Relaxed surfaces of SiP (C2/m)

Miller indices refer to the conventional cell with roughly a = 19.6 Å, b = 3.5 Å, c = 7.4 Å, beta = 92.7°. A slab's termination, or an adsorbate's site, needn't be the most stable one. Unless it was free, the lattice is the bulk crystal's, which may come from another functional.

A (60-1) slab (24 P and 24 Si atoms), relaxed in r2SCAN with the first 14 atoms held:
48
Lattice="3.5404 0 0 1.7702 23.1128 0 0 0 26.8827" pbc="T T F"
Si 3.54 5.751 10.923
Si 1.77 9.161 12.94
P 3.54 21.613 12.899
P 1.77 13.492 13.005
Si 3.54 1.618 13.125
Si 3.54 19.34 13.075
P 3.54 5.679 13.187
P 1.77 2.896 13.696
Si 1.77 6.957 13.758
Si 3.54 12.348 13.808
P 1.77 18.196 13.877
Si 1.77 22.527 13.943
P 3.54 10.075 13.984
Si 1.77 2.823 15.959
P 1.77 11.508 6.93
Si 3.54 14.77 7.057
P 3.541 8.324 7.728
P 1.77 15.944 7.78
Si 3.54 12.586 7.865
Si 1.77 9.667 8.16
P 1.77 4.782 9.911
Si 3.54 7.881 9.981
Si 1.77 15.587 10.011
P 1.77 19.707 10.045
P 3.54 12.104 10.09
P 1.77 9.168 10.583
P 3.541 1.551 10.827
Si 1.77 13.337 10.757
Si 3.54 18.637 10.795
Si 1.77 2.913 11.084
P 3.54 16.386 11.141
P 3.541 15.302 15.742
Si 3.54 5.661 15.799
P 1.77 7.024 16.056
Si 3.541 13.05 16.088
Si 1.77 18.35 16.126
P 1.77 22.519 16.3
P 1.77 11.98 16.837
P 3.54 19.584 16.793
Si 1.77 0.693 16.902
Si 1.771 16.101 16.872
P 3.54 3.793 16.972
Si 1.77 22.021 18.723
Si 3.54 19.101 19.017
P 1.771 15.744 19.102
P 1.77 0.25 19.155
Si 3.541 16.918 19.826
P 1.77 20.18 19.953

A (201) slab (12 P and 12 Si atoms), relaxed in r2SCAN:
24
Lattice="3.5404 0 0 1.7702 12.2835 0 0 0 25.2983" pbc="T T F"
P 1.77 12.14 7.048
Si 3.54 11.167 7.916
P 3.54 8.896 8.142
P 1.77 2.262 9.386
Si 3.54 5.364 9.529
Si 1.77 8.614 9.513
Si 1.77 0.067 9.982
P 1.77 6.457 10.267
Si 3.54 3.186 10.45
P 1.77 12.009 11.356
Si 1.77 9.762 11.573
P 3.54 8.803 12.585
P 3.54 3.567 12.713
Si 1.77 2.608 13.725
P 1.77 0.36 13.942
Si 3.54 9.184 14.848
P 1.77 5.913 15.031
Si 3.54 0.02 15.316
Si 1.77 3.756 15.785
Si 3.54 7.006 15.77
P 1.77 10.108 15.912
P 3.54 3.474 17.156
Si 3.54 1.202 17.382
P 1.77 0.229 18.251
